Relaxed structures: amorphous P0.6Al0.4O2.1 on 4H-SiC

The learned potential PET-MAD made the insulator by melting and quenching. DFT then relaxed each cell, the stacks only partly.

A periodic stack with two interfaces, and hydrogen caps where the channel is cut (Al14C120H24O83P20Si120), relaxed in r2SCAN:
381
Lattice="9.2284 5.328 0 -9.2284 5.328 0 0 0 47.6529" pbc="T T T"
Si -4.599 2.66 0.029
Si 0.001 5.333 0.001
Si -3.055 5.35 0.092
Si -4.577 7.998 0.137
Si -1.546 7.998 0.121
C -3.067 1.775 0.617
C 0.038 1.794 0.569
C -1.533 4.442 0.623
C 7.679 4.447 0.638
C -7.681 4.454 0.617
C -4.61 4.454 0.596
C 1.552 4.464 0.591
C -6.144 7.101 0.575
C 0 7.105 0.618
C 3.06 7.124 0.559
C 4.623 4.431 0.683
C -3.064 7.1 0.741
Si 0.011 1.78 2.481
Si 3.069 1.773 2.505
Si -7.686 4.441 2.497
Si -4.616 4.441 2.514
Si -1.537 4.438 2.514
Si 1.54 4.443 2.494
Si 4.617 4.44 2.533
Si 7.686 4.443 2.515
Si 0.005 7.104 2.512
Si 3.069 7.107 2.479
Si 6.155 7.099 2.502
Si -3.071 7.104 2.58
C -1.538 0.888 3.142
C 1.538 0.888 3.142
C -6.152 3.552 3.142
C -3.076 3.552 3.142
C 0 3.552 3.142
C 3.076 3.552 3.142
C 6.152 3.552 3.142
C -4.614 6.216 3.142
C -1.538 6.216 3.142
C 1.538 6.216 3.142
C 4.614 6.216 3.142
C 0 8.88 3.142
Si -1.538 0.888 5.036
Si 1.538 0.888 5.036
Si -6.152 3.552 5.036
Si -3.076 3.552 5.036
Si 0 3.552 5.036
Si 3.076 3.552 5.036
Si 6.152 3.552 5.036
Si -4.614 6.216 5.036
Si -1.538 6.216 5.036
Si 1.538 6.216 5.036
Si 4.614 6.216 5.036
Si 0 8.88 5.036
C -3.076 1.776 5.666
C 0 1.776 5.666
C 3.076 1.776 5.666
C -7.69 4.44 5.666
C -4.614 4.44 5.666
C -1.538 4.44 5.666
C 1.538 4.44 5.666
C 4.614 4.44 5.666
C 7.69 4.44 5.666
C -3.076 7.104 5.666
C 0 7.104 5.666
C 3.076 7.104 5.666
Si -3.076 1.776 7.554
Si 0 1.776 7.554
Si 3.076 1.776 7.554
Si -7.69 4.44 7.554
Si -4.614 4.44 7.554
Si -1.538 4.44 7.554
Si 1.538 4.44 7.554
Si 4.614 4.44 7.554
Si 7.69 4.44 7.554
Si -3.076 7.104 7.554
Si 0 7.104 7.554
Si 3.076 7.104 7.554
C 0 0 8.178
C -4.614 2.664 8.178
C -1.538 2.664 8.178
C 1.538 2.664 8.178
C 4.614 2.664 8.178
C -6.152 5.328 8.178
C -3.076 5.328 8.178
C 0 5.328 8.178
C 3.076 5.328 8.178
C 6.152 5.328 8.178
C -1.538 7.992 8.178
C 1.538 7.992 8.178
Si 0 0 10.071
Si -4.614 2.664 10.071
Si -1.538 2.664 10.071
Si 1.538 2.664 10.071
Si 4.614 2.664 10.071
Si -6.152 5.328 10.071
Si -3.076 5.328 10.071
Si 0 5.328 10.071
Si 3.076 5.328 10.071
Si 6.152 5.328 10.071
Si -1.538 7.992 10.071
Si 1.538 7.992 10.071
C -3.076 1.776 10.702
C 0 1.776 10.702
C 3.076 1.776 10.702
C -7.69 4.44 10.702
C -4.614 4.44 10.702
C -1.538 4.44 10.702
C 1.538 4.44 10.702
C 4.614 4.44 10.702
C 7.69 4.44 10.702
C -3.076 7.104 10.702
C 0 7.104 10.702
C 3.076 7.104 10.702
H -3.076 1.776 11.772
H 0 1.776 11.772
H 3.076 1.776 11.772
H -7.69 4.44 11.772
H -4.614 4.44 11.772
H -1.538 4.44 11.772
H 1.538 4.44 11.772
H 4.614 4.44 11.772
H 7.69 4.44 11.772
H -3.076 7.104 11.772
H 0 7.104 11.772
H 3.076 7.104 11.772
H -3.076 1.776 15.632
H 0 1.776 15.632
H 3.076 1.776 15.632
H -7.69 4.44 15.632
H -4.614 4.44 15.632
H -1.538 4.44 15.632
H 1.538 4.44 15.632
H 4.614 4.44 15.632
H 7.69 4.44 15.632
H -3.076 7.104 15.632
H 0 7.104 15.632
H 3.076 7.104 15.632
C -3.076 1.776 16.702
C 0 1.776 16.702
C 3.076 1.776 16.702
C -7.69 4.44 16.702
C -4.614 4.44 16.702
C -1.538 4.44 16.702
C 1.538 4.44 16.702
C 4.614 4.44 16.702
C 7.69 4.44 16.702
C -3.076 7.104 16.702
C 0 7.104 16.702
C 3.076 7.104 16.702
Si 0 0 17.333
Si -4.614 2.664 17.333
Si -1.538 2.664 17.333
Si 1.538 2.664 17.333
Si 4.614 2.664 17.333
Si -6.152 5.328 17.333
Si -3.076 5.328 17.333
Si 0 5.328 17.333
Si 3.076 5.328 17.333
Si 6.152 5.328 17.333
Si -1.538 7.992 17.333
Si 1.538 7.992 17.333
C 0 0 19.227
C -4.614 2.664 19.227
C -1.538 2.664 19.227
C 1.538 2.664 19.227
C 4.614 2.664 19.227
C -6.152 5.328 19.227
C -3.076 5.328 19.227
C 0 5.328 19.227
C 3.076 5.328 19.227
C 6.152 5.328 19.227
C -1.538 7.992 19.227
C 1.538 7.992 19.227
Si -3.076 1.776 19.85
Si 0 1.776 19.85
Si 3.076 1.776 19.85
Si -7.69 4.44 19.85
Si -4.614 4.44 19.85
Si -1.538 4.44 19.85
Si 1.538 4.44 19.85
Si 4.614 4.44 19.85
Si 7.69 4.44 19.85
Si -3.076 7.104 19.85
Si 0 7.104 19.85
Si 3.076 7.104 19.85
C -3.076 1.776 21.738
C 0 1.776 21.738
C 3.076 1.776 21.738
C -7.69 4.44 21.738
C -4.614 4.44 21.738
C -1.538 4.44 21.738
C 1.538 4.44 21.738
C 4.614 4.44 21.738
C 7.69 4.44 21.738
C -3.076 7.104 21.738
C 0 7.104 21.738
C 3.076 7.104 21.738
Si -1.538 0.888 22.369
Si 1.538 0.888 22.369
Si -6.152 3.552 22.369
Si -3.076 3.552 22.369
Si 0 3.552 22.369
Si 3.076 3.552 22.369
Si 6.152 3.552 22.369
Si -4.614 6.216 22.369
Si -1.538 6.216 22.369
Si 1.538 6.216 22.369
Si 4.614 6.216 22.369
Si 0 8.88 22.369
C -1.538 0.888 24.262
C 1.538 0.888 24.262
C -6.152 3.552 24.262
C -3.076 3.552 24.262
C 0 3.552 24.262
C 3.076 3.552 24.262
C 6.152 3.552 24.262
C -4.614 6.216 24.262
C -1.538 6.216 24.262
C 1.538 6.216 24.262
C 4.614 6.216 24.262
C 0 8.88 24.262
Si -3.075 1.792 24.906
Si 0.003 1.771 24.87
Si -7.68 4.438 24.906
Si -1.538 4.425 24.921
Si 1.538 4.435 24.905
Si 4.614 4.438 24.881
Si 7.68 4.438 24.883
Si -4.618 4.451 24.89
Si -6.146 7.102 24.878
Si -3.087 7.088 24.925
Si 0.002 7.102 24.854
Si 3.064 7.103 24.872
C 0.01 1.74 26.738
C 4.618 4.445 26.747
C -4.634 4.454 26.738
C -6.141 7.106 26.712
C -0.015 7.103 26.714
C 3.029 7.085 26.735
C -3.085 1.821 26.836
C 1.526 4.422 26.822
C 7.656 4.436 26.809
C 1.546 9.755 26.845
C -1.523 4.395 26.88
C -3.095 7.059 26.868
Si -1.561 7.966 27.332
Si -0.003 10.638 27.342
Si 1.566 2.605 27.395
Si 4.576 2.68 27.433
Si 0.001 5.338 27.364
Si 3.084 5.326 27.39
Si 6.097 5.367 27.353
Si 1.519 7.967 27.376
Si 4.506 8.034 27.375
Si -1.464 2.592 27.454
Si -3.117 5.232 27.522
Si -6.121 5.375 27.466
O 4.131 8.183 28.922
O 1.596 2.348 28.973
O 4.4 2.791 29.025
O 9.122 5.307 29.025
O 3.169 5.429 28.966
O 6.022 5.553 29.005
O -0.067 5.681 29.041
O -1.332 7.87 29.022
O -3.172 4.909 29.11
O -6.023 5.565 29.068
O 1.183 7.851 29.093
O -1.118 2.238 29.168
P -0.093 7.12 29.578
Al 3.107 1.914 29.889
P -0.5 1.091 30.023
Al -4.222 3.844 30.046
P 5.994 6.179 30.421
O -3.344 2.325 30.61
Al 3.367 4.978 30.583
O 7.483 5.837 30.882
O 0.533 1.08 31.132
O 2.616 3.409 31.051
O 0.018 3.898 31.113
O -0.309 7.107 31.092
O 4.988 5.373 31.217
O -5.2 6.704 31.33
O 1.948 5.62 31.398
O -4.911 4.258 31.597
P 1.333 4.199 31.694
P -5.326 5.558 32.291
O 0.46 8.992 32.484
P -0.166 7.621 32.619
Al -8.462 5.425 32.669
O -6.757 5.457 32.846
O -1.699 7.83 32.995
O 1.416 3.945 33.201
O 0.421 6.54 33.436
O -4.421 5.806 33.511
O -0.146 0.825 33.937
O 3.866 6.078 34.11
O 5.992 3.952 34.27
Al 0.453 4.673 34.483
P -2.051 8.358 34.501
O -0.657 3.187 34.621
O 6.759 6.722 34.645
Al 5.477 5.549 34.785
P -0.962 1.724 34.883
O -5.667 3.976 35.145
Al -4.794 5.525 35.173
O -2.669 7.036 35.182
O -0.861 8.836 35.19
O 1.938 4.96 35.5
P 3.177 5.807 35.473
O -0.704 5.532 35.553
O -3.12 4.833 36.105
O 2.663 7.175 36.123
P -1.905 6.077 36.239
O -0.664 1.392 36.348
O 4.41 5.315 36.257
O -5.312 6.497 36.433
P 3.258 8.587 36.459
O -4.435 2.861 36.945
O -6.686 3.96 37.514
P -3.445 3.955 37.477
O -1.893 6.526 37.612
O -2.193 3.264 37.888
Al -1.223 1.727 37.983
Al -5.295 6.252 38.117
O -4.137 4.863 38.445
O 7.279 5.829 38.845
O -6.975 6.338 38.817
O 0.181 2.387 38.875
O -4.657 7.568 39.032
P 1.511 2.119 39.496
O -2.447 8.314 40.027
Al 6.758 4.807 40.088
O 4.956 4.477 40.192
P -3.976 8.29 40.187
O 1.99 2.886 40.623
O -4.433 7.604 41.492
O 7.409 5.18 41.652
P 7.255 5.055 43.166
Al -4.672 7.584 43.178
O 5.809 4.574 43.497
O 1.287 2.337 43.568
O -5.543 6.107 43.638
O -1.659 1.118 43.717
O -1.009 9.344 43.723
O -0.848 4.268 43.88
O -0.069 6.714 43.931
O -3.261 3.249 43.956
O -5.659 3.67 44.024
O -7.71 4.859 43.989
O 4.304 6.661 44.031
O -3.154 7.187 44.042
O 3.547 3.482 44.078
O 1.534 4.781 44.246
Al -1.598 2.735 44.332
P 1.996 3.282 44.423
P -6.296 5.061 44.401
P -4.541 2.695 44.501
P 0.053 5.356 44.452
Al 4.663 5.089 44.843
Al 0.289 9.252 44.901
P -3.035 7.128 45.523
O 1.841 2.861 45.939
O -6.099 5.3 45.933
O -1.483 2.694 46.036
O -4.556 2.791 46.04
O 3.34 5.228 46.041
O -0.083 5.3 46.024
O 5.985 5.268 46.027
O 1.264 8.172 45.963
O -0.095 10.521 46.049
O -3.043 5.664 46.059
O -4.291 7.848 46.123
O -1.772 7.841 46.081
Si -1.522 2.657 47.616
Si 1.577 2.713 47.589
Si -6.164 5.315 47.625
Si 3.128 5.326 47.612
Si 6.133 5.32 47.616
Si 9.217 5.325 47.624
Si 1.495 8.03 47.553

A periodic stack with two interfaces, and hydrogen caps where the channel is cut (Al14C120H24O83P20Si120), relaxed in r2SCAN:
381
Lattice="9.2284 5.328 0 -9.2284 5.328 0 0 0 47.0435" pbc="T T T"
Si -1.579 2.639 -0.001
Si -4.587 2.65 0.04
Si 3.062 5.336 0.038
Si 6.149 5.369 0.006
Si -1.595 7.953 -0.004
Si 1.546 2.625 0.05
Si 4.542 2.675 0.061
Si 0.038 5.33 0.077
Si 1.538 7.972 0.064
C -0.024 1.746 0.549
C -7.677 4.448 0.527
C -4.601 4.449 0.552
C -1.527 4.439 0.569
C 4.612 4.465 0.595
C -3.128 7.107 0.645
C -1.556 9.751 0.565
C -3.077 1.778 0.715
C 3.056 1.775 0.744
C 1.551 4.414 0.661
C -0.021 7.112 0.66
C 3.088 7.109 0.655
Si -3.074 1.774 2.549
Si -0.007 1.764 2.482
Si -7.689 4.445 2.478
Si -4.611 4.446 2.487
Si -1.537 4.438 2.498
Si 1.544 4.431 2.535
Si 4.614 4.447 2.512
Si -3.089 7.102 2.518
Si -0.007 7.108 2.53
Si 3.083 7.104 2.532
Si -1.541 9.765 2.484
Si -6.155 7.101 2.562
C -1.538 0.888 3.142
C 1.538 0.888 3.142
C -6.152 3.552 3.142
C -3.076 3.552 3.142
C 0 3.552 3.142
C 3.076 3.552 3.142
C 6.152 3.552 3.142
C -4.614 6.216 3.142
C -1.538 6.216 3.142
C 1.538 6.216 3.142
C 4.614 6.216 3.142
C 0 8.88 3.142
Si -1.538 0.888 5.036
Si 1.538 0.888 5.036
Si -6.152 3.552 5.036
Si -3.076 3.552 5.036
Si 0 3.552 5.036
Si 3.076 3.552 5.036
Si 6.152 3.552 5.036
Si -4.614 6.216 5.036
Si -1.538 6.216 5.036
Si 1.538 6.216 5.036
Si 4.614 6.216 5.036
Si 0 8.88 5.036
C -3.076 1.776 5.666
C 0 1.776 5.666
C 3.076 1.776 5.666
C -7.69 4.44 5.666
C -4.614 4.44 5.666
C -1.538 4.44 5.666
C 1.538 4.44 5.666
C 4.614 4.44 5.666
C 7.69 4.44 5.666
C -3.076 7.104 5.666
C 0 7.104 5.666
C 3.076 7.104 5.666
Si -3.076 1.776 7.554
Si 0 1.776 7.554
Si 3.076 1.776 7.554
Si -7.69 4.44 7.554
Si -4.614 4.44 7.554
Si -1.538 4.44 7.554
Si 1.538 4.44 7.554
Si 4.614 4.44 7.554
Si 7.69 4.44 7.554
Si -3.076 7.104 7.554
Si 0 7.104 7.554
Si 3.076 7.104 7.554
C 0 0 8.178
C -4.614 2.664 8.178
C -1.538 2.664 8.178
C 1.538 2.664 8.178
C 4.614 2.664 8.178
C -6.152 5.328 8.178
C -3.076 5.328 8.178
C 0 5.328 8.178
C 3.076 5.328 8.178
C 6.152 5.328 8.178
C -1.538 7.992 8.178
C 1.538 7.992 8.178
Si 0 0 10.071
Si -4.614 2.664 10.071
Si -1.538 2.664 10.071
Si 1.538 2.664 10.071
Si 4.614 2.664 10.071
Si -6.152 5.328 10.071
Si -3.076 5.328 10.071
Si 0 5.328 10.071
Si 3.076 5.328 10.071
Si 6.152 5.328 10.071
Si -1.538 7.992 10.071
Si 1.538 7.992 10.071
C -3.076 1.776 10.702
C 0 1.776 10.702
C 3.076 1.776 10.702
C -7.69 4.44 10.702
C -4.614 4.44 10.702
C -1.538 4.44 10.702
C 1.538 4.44 10.702
C 4.614 4.44 10.702
C 7.69 4.44 10.702
C -3.076 7.104 10.702
C 0 7.104 10.702
C 3.076 7.104 10.702
H -3.076 1.776 11.772
H 0 1.776 11.772
H 3.076 1.776 11.772
H -7.69 4.44 11.772
H -4.614 4.44 11.772
H -1.538 4.44 11.772
H 1.538 4.44 11.772
H 4.614 4.44 11.772
H 7.69 4.44 11.772
H -3.076 7.104 11.772
H 0 7.104 11.772
H 3.076 7.104 11.772
H -3.076 1.776 15.632
H 0 1.776 15.632
H 3.076 1.776 15.632
H -7.69 4.44 15.632
H -4.614 4.44 15.632
H -1.538 4.44 15.632
H 1.538 4.44 15.632
H 4.614 4.44 15.632
H 7.69 4.44 15.632
H -3.076 7.104 15.632
H 0 7.104 15.632
H 3.076 7.104 15.632
C -3.076 1.776 16.702
C 0 1.776 16.702
C 3.076 1.776 16.702
C -7.69 4.44 16.702
C -4.614 4.44 16.702
C -1.538 4.44 16.702
C 1.538 4.44 16.702
C 4.614 4.44 16.702
C 7.69 4.44 16.702
C -3.076 7.104 16.702
C 0 7.104 16.702
C 3.076 7.104 16.702
Si 0 0 17.333
Si -4.614 2.664 17.333
Si -1.538 2.664 17.333
Si 1.538 2.664 17.333
Si 4.614 2.664 17.333
Si -6.152 5.328 17.333
Si -3.076 5.328 17.333
Si 0 5.328 17.333
Si 3.076 5.328 17.333
Si 6.152 5.328 17.333
Si -1.538 7.992 17.333
Si 1.538 7.992 17.333
C 0 0 19.227
C -4.614 2.664 19.227
C -1.538 2.664 19.227
C 1.538 2.664 19.227
C 4.614 2.664 19.227
C -6.152 5.328 19.227
C -3.076 5.328 19.227
C 0 5.328 19.227
C 3.076 5.328 19.227
C 6.152 5.328 19.227
C -1.538 7.992 19.227
C 1.538 7.992 19.227
Si -3.076 1.776 19.85
Si 0 1.776 19.85
Si 3.076 1.776 19.85
Si -7.69 4.44 19.85
Si -4.614 4.44 19.85
Si -1.538 4.44 19.85
Si 1.538 4.44 19.85
Si 4.614 4.44 19.85
Si 7.69 4.44 19.85
Si -3.076 7.104 19.85
Si 0 7.104 19.85
Si 3.076 7.104 19.85
C -3.076 1.776 21.738
C 0 1.776 21.738
C 3.076 1.776 21.738
C -7.69 4.44 21.738
C -4.614 4.44 21.738
C -1.538 4.44 21.738
C 1.538 4.44 21.738
C 4.614 4.44 21.738
C 7.69 4.44 21.738
C -3.076 7.104 21.738
C 0 7.104 21.738
C 3.076 7.104 21.738
Si -1.538 0.888 22.369
Si 1.538 0.888 22.369
Si -6.152 3.552 22.369
Si -3.076 3.552 22.369
Si 0 3.552 22.369
Si 3.076 3.552 22.369
Si 6.152 3.552 22.369
Si -4.614 6.216 22.369
Si -1.538 6.216 22.369
Si 1.538 6.216 22.369
Si 4.614 6.216 22.369
Si 0 8.88 22.369
C -1.538 0.888 24.262
C 1.538 0.888 24.262
C -6.152 3.552 24.262
C -3.076 3.552 24.262
C 0 3.552 24.262
C 3.076 3.552 24.262
C 6.152 3.552 24.262
C -4.614 6.216 24.262
C -1.538 6.216 24.262
C 1.538 6.216 24.262
C 4.614 6.216 24.262
C 0 8.88 24.262
Si 0 1.776 24.905
Si 3.074 1.782 24.89
Si -7.685 4.444 24.876
Si -4.613 4.438 24.875
Si -1.54 4.444 24.876
Si 1.538 4.434 24.882
Si 4.607 4.444 24.909
Si 7.676 4.447 24.891
Si -3.067 7.1 24.889
Si -0.001 7.098 24.879
Si 3.073 7.103 24.912
Si 6.151 7.101 24.901
C -4.619 4.441 26.726
C 1.523 4.426 26.726
C -1.545 4.458 26.735
C -0.008 1.77 26.826
C 3.075 1.79 26.754
C -7.69 4.451 26.761
C 4.594 4.458 26.822
C 7.65 4.459 26.811
C -3.052 7.105 26.793
C -0.002 7.105 26.763
C 3.065 7.107 26.843
C 6.147 7.104 26.791
Si 9.224 5.324 27.348
Si 1.525 8.004 27.348
Si -4.616 2.691 27.422
Si -1.543 2.707 27.409
Si 1.548 2.661 27.429
Si 4.617 2.672 27.395
Si -6.136 5.344 27.379
Si -3.079 5.304 27.361
Si -0.005 5.306 27.384
Si 6.096 5.359 27.438
Si -1.522 7.998 27.366
Si 3.016 5.307 27.454
O -4.489 2.753 29.028
O -1.628 2.91 28.991
O -3.226 5.233 29.039
O 0.075 5.227 28.99
O -6.002 5.418 28.985
O -4.48 7.854 28.992
O 1.282 8.17 29.035
O -0.001 10.354 29.028
O 1.524 2.751 29.055
O 2.822 5.202 29.056
O -1.241 8.169 29.065
O 5.946 5.343 29.18
Al -4.622 6.256 29.624
P 0.029 8.896 29.585
Al 1.415 4.366 29.674
Al -3.07 3.391 29.846
P 5.703 5.908 30.589
O -2.795 1.845 30.901
O 4.268 5.961 31.096
O 0.076 8.985 31.081
O -4.911 6.638 31.307
O -3.548 4.267 31.374
O -0.213 6.428 31.38
O 1.195 4.252 31.62
O 6.42 4.788 31.586
O -6.772 4.955 31.727
P 0.646 5.67 32.263
P -5.824 5.989 32.3
Al 1.026 9.534 32.422
O 1.974 6.289 32.723
P -3.931 3.981 32.796
Al 3.744 6.437 32.762
Al 1.525 3.081 33.038
O 4.56 8.015 33.011
O 2.628 1.717 33.059
O 0.005 0.032 33.18
O -0.121 2.474 33.2
P 6.272 4.959 33.152
O -4.844 5.192 33.301
O -0.21 5.101 33.527
O 4.838 5.232 33.501
O 7.027 6.327 33.495
O -2.617 4.039 33.657
P -0.664 1.199 33.833
O 1.57 8.654 33.792
O -2.339 9.132 33.871
O 2.314 4.065 34.213
O -2.249 6.437 34.211
P -1.595 5.092 34.37
Al -2.504 7.907 35.234
O -0.615 1.299 35.329
O 3.231 6.142 35.285
P 1.986 8.97 35.253
O -5.722 3.51 35.412
P 2.377 4.894 35.504
O -7.786 5.018 35.601
O -1.356 4.507 35.699
O 0.995 5.13 36.026
O 1.488 7.923 36.23
O -3.872 8.199 36.155
O -1.189 7.798 36.35
Al 0.589 0.834 36.552
O 3.146 4.071 36.576
Al 3.195 7.441 36.631
O 1.807 2.041 36.731
Al -0.135 4.551 37.342
P 2.425 3.104 37.639
Al 5.262 3.071 37.865
O -1.078 3.156 37.936
P -1.13 7.441 37.866
O -0.351 0.762 37.991
O -0.818 5.959 38.034
O 4.131 8.244 37.991
O 2.775 6.347 38.084
O 1.337 3.88 38.322
O 3.607 2.599 38.427
O -2.512 7.678 38.5
O -0.06 8.309 38.478
O 5.291 4.692 38.616
O 6.565 6.789 38.603
P -1.121 1.875 38.724
P 3.405 7.371 39.039
P 5.76 5.784 39.531
O 2.464 8.099 39.942
O 4.502 6.636 39.979
Al 0.658 8.422 40.112
O -0.772 1.915 40.187
O 0.26 9.991 40.594
O 6.599 5.4 40.706
O 0.075 7.116 41.027
Al 8.364 5.728 41.225
Al -0.073 7.128 42.682
O -0.661 0.454 42.967
O 2.987 2.066 43.309
O 6.033 7.153 43.296
O 1.446 6.31 43.391
O -0.312 8.691 43.456
O -7.529 4.88 43.569
O -1.256 6.142 43.555
O -3.493 7.303 43.604
P 0.254 10.102 43.715
P -2.414 6.707 44.362
P 3.053 1.909 44.733
P 6.095 7.119 44.736
P 1.562 6.215 44.86
O -0.15 10.438 45.296
O -1.87 2.513 45.411
O -2.888 5.516 45.361
O 2.836 5.492 45.406
O 6.096 5.668 45.416
O -5.972 5.797 45.427
O -1.738 7.726 45.44
O 4.844 7.832 45.448
O 1.724 2.472 45.467
O 4.186 2.755 45.507
O 0.353 5.442 45.488
O 1.565 7.655 45.473
Si -0.024 10.606 46.892
Si -6.124 5.398 47.02
Si -3.057 5.366 46.985
